Relaxed surfaces of La3HgBr3 (Pm-3m)

Miller indices refer to the conventional cell with roughly a = 6.2 Å. A slab's termination, or an adsorbate's site, needn't be the most stable one. Unless it was free, the lattice is the bulk crystal's, which may come from another functional.

A (100) slab (6 Br, 2 Hg and 6 La atoms), relaxed in RPBE with the first 7 atoms held:
14
Lattice="6.322 0 0 0 6.322 0 0 0 25.123" pbc="T T F"
Br 0 0 6.156
Hg 3.161 3.161 6.57
La 3.161 0 6.663
La 0 3.161 6.663
Br 3.161 0 9.731
Br 0 3.161 9.731
La 3.161 3.161 9.731
Br 0 0 12.879
La 3.161 0 12.922
La 0 3.161 12.922
Hg 3.161 3.161 12.888
La 3.161 3.161 15.88
Br 3.161 0 16.093
Br 0 3.161 16.093

A (100) slab with C added as an adsorbate (6 Br, 1 C, 2 Hg and 6 La atoms), relaxed in RPBE with the first 7 atoms held:
15
Lattice="6.322 0 0 0 6.322 0 0 0 25.123" pbc="T T F"
Br 3.161 0 6.55
Br 0 3.161 6.55
La 3.161 3.161 6.75
Br 0 0 9.731
La 3.161 0 9.731
La 0 3.161 9.731
Hg 3.161 3.161 9.731
Br 6.292 3.532 12.944
Br 3.532 6.292 12.944
La 3.115 3.115 13.018
C 2.553 2.553 15.21
La 3.308 0.557 16.021
La 0.557 3.308 16.021
Br 0.207 0.207 16.621
Hg 3.689 3.689 17.45

A (100) slab (6 Br, 2 Hg and 6 La atoms), relaxed in RPBE with the first 7 atoms held:
14
Lattice="6.322 0 0 0 6.322 0 0 0 25.123" pbc="T T F"
Br 3.161 0 6.55
Br 0 3.161 6.55
La 3.161 3.161 6.75
Br 0 0 9.731
La 3.161 0 9.731
La 0 3.161 9.731
Hg 3.161 3.161 9.731
Br 3.162 0.003 12.902
Br 0.003 3.162 12.902
La 3.163 3.163 12.913
La 3.172 0.014 15.985
La 0.014 3.172 15.985
Hg 3.177 3.177 16.045
Br 0.013 0.013 16.521

A (100) slab with H added as an adsorbate (6 Br, 1 H, 2 Hg and 6 La atoms), relaxed in RPBE with the first 7 atoms held:
15
Lattice="6.322 0 0 0 6.322 0 0 0 25.123" pbc="T T F"
Br 0 0 6.156
Hg 3.161 3.161 6.57
La 3.161 0 6.663
La 0 3.161 6.663
Br 3.161 0 9.731
Br 0 3.161 9.731
La 3.161 3.161 9.731
Br 0.12 6.202 12.646
Hg 3.002 3.32 12.792
La 3.327 0.091 13.081
La 6.231 2.995 13.081
H 4.596 1.726 14.319
La 3.404 2.918 15.831
Br 0.202 3.248 16.219
Br 3.074 6.12 16.219

A (100) slab with H added as an adsorbate (6 Br, 1 H, 2 Hg and 6 La atoms), relaxed in RPBE with the first 7 atoms held:
15
Lattice="6.322 0 0 0 6.322 0 0 0 25.123" pbc="T T F"
Br 3.161 0 6.55
Br 0 3.161 6.55
La 3.161 3.161 6.75
Br 0 0 9.731
La 3.161 0 9.731
La 0 3.161 9.731
Hg 3.161 3.161 9.731
La 3.139 3.139 12.899
Br 6.32 3.168 12.894
Br 3.168 6.32 12.894
La 3.094 0.274 15.985
La 0.274 3.094 15.985
Hg 3.481 3.481 16.077
Br 6.281 6.281 16.053
H 1.997 1.997 17.098

A (100) slab with H added as an adsorbate (6 Br, 1 H, 2 Hg and 6 La atoms), relaxed in RPBE with the first 7 atoms held:
15
Lattice="6.322 0 0 0 6.322 0 0 0 25.123" pbc="T T F"
Br 0 0 6.156
Hg 3.161 3.161 6.57
La 3.161 0 6.663
La 0 3.161 6.663
Br 3.161 0 9.731
Br 0 3.161 9.731
La 3.161 3.161 9.731
Br 0 0 12.822
La 3.164 0.012 12.934
Hg 3.172 3.15 12.891
La 6.31 3.158 12.934
Br 0.016 3.207 15.977
Br 3.115 6.306 15.977
La 3.102 3.22 16.189
H 3.83 2.492 17.996

A (100) slab with OH added as an adsorbate (6 Br, 1 H, 2 Hg, 6 La and 1 O atoms), relaxed in RPBE with the first 7 atoms held:
16
Lattice="6.322 0 0 0 6.322 0 0 0 25.123" pbc="T T F"
Br 0 0 6.156
Hg 3.161 3.161 6.57
La 3.161 0 6.663
La 0 3.161 6.663
Br 3.161 0 9.731
Br 0 3.161 9.731
La 3.161 3.161 9.731
La 3.16 0.004 12.929
Br 6.321 0.004 12.873
Hg 3.157 3.167 12.895
La 6.318 3.165 12.929
Br 3.157 0.01 16.004
Br 6.319 3.159 16.004
La 3.16 3.166 16.292
O 3.159 3.214 18.397
H 3.17 3.244 19.364

A (100) slab with OH added as an adsorbate (6 Br, 1 H, 2 Hg, 6 La and 1 O atoms), relaxed in RPBE with the first 7 atoms held:
16
Lattice="6.322 0 0 0 6.322 0 0 0 25.123" pbc="T T F"
Br 3.161 0 6.55
Br 0 3.161 6.55
La 3.161 3.161 6.75
Br 0 0 9.731
La 3.161 0 9.731
La 0 3.161 9.731
Hg 3.161 3.161 9.731
Br 3.131 0.001 12.9
La 3.142 3.145 12.888
Br 6.32 3.132 12.9
Br 6.248 6.253 15.633
Hg 3.545 3.551 15.967
La 3.031 0.326 16.116
La 0.321 3.037 16.115
O 1.647 1.652 17.637
H 2.2 2.205 18.22

A (100) slab with OH added as an adsorbate (6 Br, 1 H, 2 Hg, 6 La and 1 O atoms), relaxed in RPBE with the first 7 atoms held:
16
Lattice="6.322 0 0 0 6.322 0 0 0 25.123" pbc="T T F"
Br 3.161 0 6.55
Br 0 3.161 6.55
La 3.161 3.161 6.75
Br 0 0 9.731
La 3.161 0 9.731
La 0 3.161 9.731
Hg 3.161 3.161 9.731
Br 0 3.158 12.867
La 3.161 3.16 12.887
Br 3.161 6.321 12.899
Hg 3.161 3.154 15.918
La 3.161 6.315 15.985
Br 0 6.318 16.305
La 0 3.155 16.565
O 0 3.175 18.681
H 0 3.203 19.646

A (100) slab with Br2La beyond the crystal's formula (8 Br, 2 Hg and 7 La atoms), relaxed in r2SCAN+rVV10:
17
Lattice="6.1864 0 0 0 6.1864 0 0 0 28.0128" pbc="T T F"
Br 3.093 0 7.794
Br 0 3.093 7.794
La 3.093 3.093 7.972
La 3.093 0 10.908
La 0 3.093 10.908
Hg 3.093 3.093 10.909
Br 0 0 10.958
Br 3.093 0 14.006
Br 0 3.093 14.006
La 3.093 3.093 14.006
Br 0 0 17.054
La 3.093 0 17.105
La 0 3.093 17.105
Hg 3.093 3.093 17.104
La 3.093 3.093 20.041
Br 3.093 0 20.219
Br 0 3.093 20.219

A (100) slab with Br4 beyond the crystal's formula (16 Br, 4 Hg and 12 La atoms), relaxed in r2SCAN+rVV10:
32
Lattice="8.7489 0 0 0 8.7489 0 0 0 28.0128" pbc="T T F"
La 4.374 0 7.866
Br 2.281 2.093 7.897
Br 6.467 2.093 7.897
Br 2.281 6.656 7.897
Br 6.467 6.656 7.897
La 2.195 2.179 10.833
La 6.554 2.179 10.833
La 2.195 6.57 10.833
La 6.554 6.57 10.833
Hg 4.374 0 10.934
Hg 0 4.374 11.041
Br 0 0 11.091
Br 4.374 4.374 11.091
La 4.374 0 14.006
Br 2.187 2.187 14.006
Br 6.561 2.187 14.006
La 0 4.374 14.006
Br 2.187 6.562 14.006
Br 6.561 6.562 14.006
Br 0 0 16.921
Br 4.374 4.374 16.921
Hg 0 4.374 16.972
Hg 4.374 0 17.079
La 2.195 2.179 17.18
La 6.554 2.179 17.18
La 2.195 6.57 17.18
La 6.554 6.57 17.18
La 4.374 0 20.146
Br 2.281 2.093 20.116
Br 6.467 2.093 20.116
Br 2.281 6.656 20.116
Br 6.467 6.656 20.116

A (100) slab with Br8La4 beyond the crystal's formula (14 Br, 2 Hg and 10 La atoms), relaxed in r2SCAN+rVV10:
26
Lattice="6.1864 0 0 0 12.3728 0 0 0 28.0128" pbc="T T F"
Br 3.093 0.125 8.014
Br 0 3.093 8.029
Br 3.093 6.061 8.014
La 3.093 3.093 8.132
La 3.093 0.05 10.976
La 3.093 6.136 10.976
Br 0 0 11.112
La 0 3.093 11.141
Hg 3.093 3.093 11.091
Br 0 6.186 11.112
Br 0 9.28 13.806
La 3.093 9.28 13.871
Br 3.093 0 14.006
Br 3.093 6.186 14.006
La 3.093 3.093 14.141
Br 0 3.093 14.207
Br 0 0 16.9
Br 0 6.187 16.9
La 0 9.28 16.871
Hg 3.093 9.28 16.922
La 3.093 6.237 17.037
La 3.093 12.322 17.037
La 3.093 9.28 19.881
Br 3.093 6.311 19.999
Br 0 9.28 19.983
Br 3.093 12.248 19.999

A (110) slab (12 Br, 4 Hg and 12 La atoms), relaxed in r2SCAN+rVV10 with the first 17 atoms held:
28
Lattice="6.1864 0 0 0 8.7489 0 0 0 33.1378" pbc="T T F"
La 0 0 12.194
Hg 3.093 0 12.194
Br 3.093 4.374 12.194
Br 0 2.187 14.382
La 3.093 2.187 14.382
Br 0 6.562 14.382
La 3.093 6.562 14.382
Br 3.093 0 16.569
La 0 4.374 16.569
Hg 3.093 4.374 16.569
Br 0 2.187 18.756
La 3.093 2.187 18.756
Br 0 6.562 18.756
La 3.093 6.562 18.756
La 0 0 20.943
Hg 3.093 0 20.943
Br 3.093 4.374 20.943
Br 3.093 0 7.981
La 3.093 2.103 10.069
Br 0 2.272 10.093
Br 0 6.477 10.093
La 3.093 6.646 10.069
La 3.093 2.261 23.076
La 3.093 6.487 23.076
Br 0 2.143 23.175
Br 0 6.606 23.175
La 0 4.374 25.208
Hg 3.093 4.374 25.317

A (320) slab (18 Br, 6 Hg and 18 La atoms), relaxed in r2SCAN+rVV10 with the first 21 atoms held:
42
Lattice="6.1864 0 0 0 22.3054 0 0 0 26.7927" pbc="T T F"
Br 0 5.147 11.252
La 3.093 5.147 11.252
La 0 16.3 11.252
Hg 3.093 16.3 11.252
Br 0 9.437 12.11
La 3.093 9.437 12.11
Br 3.093 20.59 12.11
La 0 2.574 12.967
Hg 3.093 2.574 12.967
Br 0 13.726 12.967
La 3.093 13.726 12.967
Br 3.093 6.863 13.825
Br 0 18.016 13.825
La 3.093 18.016 13.825
Br 0 0 14.683
La 3.093 0 14.683
La 0 11.153 14.683
Hg 3.093 11.153 14.683
Br 0 4.29 15.541
La 3.093 4.29 15.541
Br 3.093 15.442 15.541
Hg 3.093 21.437 7.811
La 0 21.425 7.932
Br 0 14.541 8.648
La 3.093 14.496 8.923
Br 0 18.845 9.495
Hg 3.093 7.676 9.559
La 3.093 18.932 9.597
La 0 7.687 9.653
La 3.093 0.771 10.434
Br 0 0.916 10.351
Br 3.093 11.993 10.405
Br 0 8.519 16.301
La 3.093 8.659 16.349
La 0 19.683 16.362
Hg 3.093 19.659 16.393
Br 3.093 1.822 17.108
La 3.093 12.825 17.198
Br 0 13.014 17.163
La 3.093 17.116 17.959
Br 0 17.262 18.3
Br 3.093 10.333 18.813

A (210) slab (12 Br, 4 Hg and 12 La atoms), relaxed in r2SCAN+rVV10 with the first 14 atoms held:
28
Lattice="6.1864 0 0 0 13.8332 0 0 0 25.3233" pbc="T T F"
Br 0 5.533 10.587
La 3.093 5.533 10.587
La 0 12.45 10.587
Hg 3.093 12.45 10.587
Br 3.093 2.767 11.97
Br 0 9.683 11.97
La 3.093 9.683 11.97
Br 0 0 13.353
La 3.093 0 13.353
La 0 6.917 13.353
Hg 3.093 6.917 13.353
Br 0 4.15 14.737
La 3.093 4.15 14.737
Br 3.093 11.067 14.737
Hg 3.093 4.098 7.815
Br 0 11.033 7.781
La 0 4.093 7.935
La 3.093 10.947 8.053
Br 0 1.357 9.184
Br 3.093 8.278 9.211
La 3.093 1.427 9.29
Br 0 8.452 16.041
La 0 1.332 16.08
Hg 3.093 1.308 16.103
La 3.093 8.274 16.066
La 3.093 12.425 17.347
Br 3.093 5.656 17.368
Br 0 12.521 17.702

A (110) slab (24 Br, 8 Hg and 24 La atoms), relaxed in r2SCAN+rVV10:
56
Lattice="6.1864 0 0 0 17.4978 0 0 0 33.1378" pbc="T T F"
Hg 3.093 4.425 7.887
Br 3.093 17.286 7.929
La 0 4.37 7.963
La 3.093 2.043 9.911
Br 0 2.137 10.003
Br 0 6.576 10.028
Br 0 11.081 9.955
La 3.093 6.479 10.115
La 3.093 15.303 10.1
La 3.093 11.144 10.171
Br 0 15.152 10.164
La 0 8.844 12.136
Hg 3.093 8.845 12.097
Br 3.093 4.29 12.175
La 0 17.44 12.223
Hg 3.093 17.469 12.2
Br 3.093 13.186 12.317
Br 0 6.603 14.313
La 3.093 6.58 14.3
Br 0 2.171 14.367
La 3.093 2.162 14.375
Br 0 10.947 14.422
La 3.093 10.96 14.398
Br 0 15.338 14.47
La 3.093 15.342 14.467
La 0 4.39 16.512
Hg 3.093 4.395 16.509
Br 3.093 8.76 16.515
Br 3.093 0.011 16.622
La 0 13.139 16.626
Hg 3.093 13.144 16.629
Br 0 2.198 18.716
La 3.093 2.211 18.74
Br 0 6.589 18.668
La 3.093 6.594 18.67
Br 0 10.92 18.771
La 3.093 10.911 18.763
La 3.093 15.329 18.837
Br 0 15.351 18.825
Br 3.093 4.437 20.821
La 0 8.691 20.915
Hg 3.093 8.72 20.937
La 0 0.095 21.002
Hg 3.093 0.097 21.04
Br 3.093 13.039 20.962
La 3.093 2.395 22.967
Br 0 6.403 22.974
La 3.093 6.554 23.038
La 3.093 15.228 23.022
Br 0 10.886 23.135
Br 0 15.325 23.11
Br 0 2.332 23.182
La 3.093 10.792 23.227
Br 3.093 8.537 25.209
La 0 13.119 25.175
Hg 3.093 13.173 25.251

A (320) slab (18 Br, 6 Hg and 18 La atoms), relaxed in r2SCAN+rVV10 with the first 14 atoms held:
42
Lattice="6.1864 0 0 0 22.3054 0 0 0 25.0769" pbc="T T F"
La 0 7.721 11.252
Hg 3.093 7.721 11.252
Br 0 18.874 11.252
La 3.093 18.874 11.252
Br 0 0.858 12.11
La 3.093 0.858 12.11
Br 3.093 12.011 12.11
Br 0 5.147 12.967
La 3.093 5.147 12.967
La 0 16.3 12.967
Hg 3.093 16.3 12.967
Br 0 9.437 13.825
La 3.093 9.437 13.825
Br 3.093 20.59 13.825
Br 0 1.7 7.725
Hg 3.093 12.776 7.835
La 0 12.824 7.912
La 3.093 1.834 8.048
Br 0 5.893 8.691
La 3.093 5.837 8.844
Br 3.093 17.163 8.807
Br 0 10.261 9.505
Hg 3.093 21.513 9.534
La 3.093 10.345 9.645
La 0 21.515 9.573
La 3.093 14.646 10.343
Br 0 14.506 10.434
Br 3.093 3.413 10.525
La 0 2.538 14.717
Br 0 13.715 14.654
Hg 3.093 2.511 14.759
La 3.093 13.795 14.758
Br 3.093 6.857 15.535
La 3.093 17.987 15.47
Br 0 18.129 15.462
La 0 11.188 16.284
La 3.093 22.244 16.296
Hg 3.093 11.151 16.361
Br 0 22.212 16.435
La 3.093 4.35 17.04
Br 3.093 15.598 17.169
Br 0 4.346 17.288

A (221) slab (15 Br, 5 Hg and 15 La atoms), relaxed in r2SCAN+rVV10 with the first 18 atoms held:
35
Lattice="8.7489 0 0 4.3745 13.1234 0 0 0 28.0128" pbc="T T F"
Br 0 0 11.944
Hg 4.374 0 11.944
La 2.187 6.562 11.944
La 6.562 6.562 11.944
La 4.374 2.916 12.975
Br 6.562 9.478 12.975
Br 10.936 9.478 12.975
Hg 4.374 5.833 14.006
Br 8.749 5.833 14.006
La 6.562 12.394 14.006
La 10.936 12.394 14.006
Br 2.187 2.187 15.037
Br 6.562 2.187 15.037
La 4.374 8.749 15.037
La 2.187 5.104 16.069
La 6.562 5.104 16.069
Hg 4.374 11.665 16.069
Br 8.749 11.665 16.069
Hg 8.682 1.532 7.757
Br 6.844 11.133 8.712
La 8.747 4.328 9.042
La 2.113 0.687 9.917
Hg 8.774 7.25 9.928
La 6.661 0.894 10.021
Br 6.349 3.778 10.779
Br 2.276 3.658 10.859
La 8.638 10.209 10.875
La 8.665 1.486 16.99
Br 6.702 7.993 16.974
Br 10.884 8.054 17.065
Br 4.369 4.37 17.965
La 6.532 10.759 17.978
La 11.008 10.992 18.104
Br 6.668 0.715 19.023
Br 4.462 10.304 20.029

A (311) slab (18 Br, 6 Hg and 18 La atoms), relaxed in r2SCAN+rVV10 with the first 17 atoms held:
42
Lattice="8.7489 0 0 4.3745 14.5084 0 0 0 28.6969" pbc="T T F"
La 4.374 2.638 12.483
La 6.562 9.892 12.483
La 10.936 9.892 12.483
Br 2.187 0.659 13.416
Br 6.562 0.659 13.416
Br 4.374 7.914 13.416
Hg 8.749 7.914 13.416
La 2.187 5.935 14.348
La 6.562 5.935 14.348
La 4.374 13.189 14.348
Hg 4.374 3.957 15.281
Br 8.749 3.957 15.281
Br 6.562 11.211 15.281
Br 10.936 11.211 15.281
La 2.187 1.978 16.214
La 6.562 1.978 16.214
La 8.749 9.233 16.214
Br 6.274 12.475 7.853
La 4.538 10.414 8.986
Hg 4.42 1.337 9.597
Br 6.632 8.447 9.709
Br 10.931 8.55 9.655
La 6.669 13.733 10.586
La 8.796 6.584 10.789
La 10.794 13.811 10.764
Br 2.197 4.622 11.534
Hg 4.343 11.933 11.512
Br 6.62 4.614 11.552
Br 8.739 11.878 11.742
Br 6.406 7.458 16.974
Br 2.233 7.283 17.095
Hg 4.392 14.463 17.14
Br 4.366 0.035 17.282
La 4.513 5.395 18.036
La 6.567 12.474 18.023
La 10.94 12.485 18.024
Br 6.469 3.432 18.918
Hg 8.762 10.514 19.01
Br 4.382 10.598 19.176
La 6.599 8.497 19.769
La 10.923 8.521 19.806
Br 8.762 6.916 21.077

A (111) slab (12 Br, 4 Hg and 12 La atoms), relaxed in r2SCAN+rVV10 with the first 10 atoms held:
28
Lattice="8.7489 0 0 4.3745 7.5768 0 0 0 29.9269" pbc="T T F"
La 8.749 2.526 13.178
La 6.562 6.314 13.178
La 10.936 6.314 13.178
Br 2.187 1.263 14.963
Br 6.562 1.263 14.963
Br 4.374 5.051 14.963
Hg 8.749 5.051 14.963
La 4.374 0 16.749
La 2.187 3.788 16.749
La 6.562 3.788 16.749
Br 8.802 2.52 7.963
Br 10.967 6.271 7.963
La 6.609 1.235 9.56
La 2.186 1.427 9.702
La 4.232 4.971 9.702
Hg 4.402 7.561 11.319
Br 4.384 0.03 11.376
Br 6.54 3.766 11.376
Br 2.3 3.723 11.607
Br 8.752 2.481 18.428
Br 10.976 6.334 18.428
Hg 4.411 2.504 18.603
Br 6.551 6.32 18.555
La 6.685 1.192 20.181
La 2.102 1.342 20.284
La 4.263 5.085 20.284
Br 2.266 3.743 22.028
Hg 4.428 7.546 22.217

A (311) slab (18 Br, 6 Hg and 18 La atoms), relaxed in r2SCAN+rVV10 with the first 14 atoms held:
42
Lattice="8.7489 0 0 4.3745 14.5084 0 0 0 25.899" pbc="T T F"
La 4.374 2.638 11.551
La 6.562 9.892 11.551
La 10.936 9.892 11.551
Br 2.187 0.659 12.483
Br 6.562 0.659 12.483
Br 4.374 7.914 12.483
Hg 8.749 7.914 12.483
La 2.187 5.935 13.416
La 6.562 5.935 13.416
La 4.374 13.189 13.416
Hg 4.374 3.957 14.348
Br 8.749 3.957 14.348
Br 6.562 11.211 14.348
Br 10.936 11.211 14.348
La 1.968 3.324 8.031
La 6.781 3.324 8.031
La 4.374 10.238 8.132
Hg 4.374 1.476 8.59
Br 6.606 8.445 8.737
Br 10.892 8.445 8.737
Br 8.749 1.369 9.108
La 8.749 6.489 9.747
La 6.615 13.943 9.733
La 10.883 13.943 9.733
Hg 4.374 11.949 10.52
Br 8.749 11.896 10.612
Br 2.147 4.568 10.716
Br 6.602 4.568 10.716
La 8.749 9.174 15.275
La 2.185 2.019 15.383
La 6.564 2.019 15.383
Hg 4.374 14.468 16.146
Br 2.272 7.328 16.168
Br 6.477 7.328 16.168
Br 4.374 0 16.339
La 4.374 5.273 17.054
La 6.481 12.487 17.079
La 11.017 12.487 17.079
Br 2.227 3.513 17.966
Br 6.522 3.513 17.966
Hg 8.749 10.638 18.118
Br 4.374 10.815 18.301

A (211) slab (15 Br, 5 Hg and 15 La atoms), relaxed in r2SCAN+rVV10 with the first 14 atoms held:
35
Lattice="8.7489 0 0 0 10.7152 0 0 0 27.0052" pbc="T T F"
Br 2.187 1.786 11.608
Br 6.562 1.786 11.608
La 2.187 7.143 11.608
La 6.562 7.143 11.608
La 0 0 12.871
Br 0 5.358 12.871
Hg 4.374 5.358 12.871
La 2.187 3.572 14.134
La 6.562 3.572 14.134
Br 2.187 8.929 14.134
Br 6.562 8.929 14.134
Hg 0 1.786 15.397
Br 4.374 1.786 15.397
La 4.374 7.143 15.397
Hg 4.374 1.695 7.724
Br 0 1.805 7.936
La 0 6.838 8.153
Br 2.322 5.359 9.045
Br 6.427 5.359 9.045
La 2.137 0.083 9.117
La 6.611 0.083 9.117
Hg 0 8.921 10.235
La 4.374 3.569 10.41
Br 4.374 9.009 10.377
Br 2.045 5.461 16.505
Br 6.704 5.461 16.505
La 2.225 0.068 16.762
La 6.524 0.068 16.762
La 0 3.584 17.897
Hg 4.374 8.776 18.021
Br 0 9.104 17.996
Br 2.258 2.069 19.023
Br 6.491 2.069 19.023
La 1.994 7.108 18.967
La 6.755 7.108 18.967

A (111) slab (12 Br, 4 Hg and 12 La atoms), relaxed in r2SCAN+rVV10 with the first 14 atoms held:
28
Lattice="8.7489 0 0 4.3745 7.5768 0 0 0 28.141" pbc="T T F"
Hg 0 0 11.392
Br 4.374 0 11.392
Br 2.187 3.788 11.392
Br 6.562 3.788 11.392
La 8.749 2.526 13.178
La 6.562 6.314 13.178
La 10.936 6.314 13.178
Br 2.187 1.263 14.963
Br 6.562 1.263 14.963
Br 4.374 5.051 14.963
Hg 8.749 5.051 14.963
La 4.374 0 16.749
La 2.187 3.788 16.749
La 6.562 3.788 16.749
Hg 4.374 2.526 7.611
Br 8.749 2.599 8.037
Br 6.625 6.277 8.037
Br 10.873 6.277 8.037
La 2.107 1.217 9.564
La 6.642 1.217 9.564
La 4.374 5.143 9.564
Br 8.749 2.368 18.294
Br 6.425 6.393 18.294
Br 11.073 6.393 18.294
Hg 4.374 2.526 18.759
La 1.983 1.145 20.167
La 6.766 1.145 20.167
La 4.374 5.287 20.167
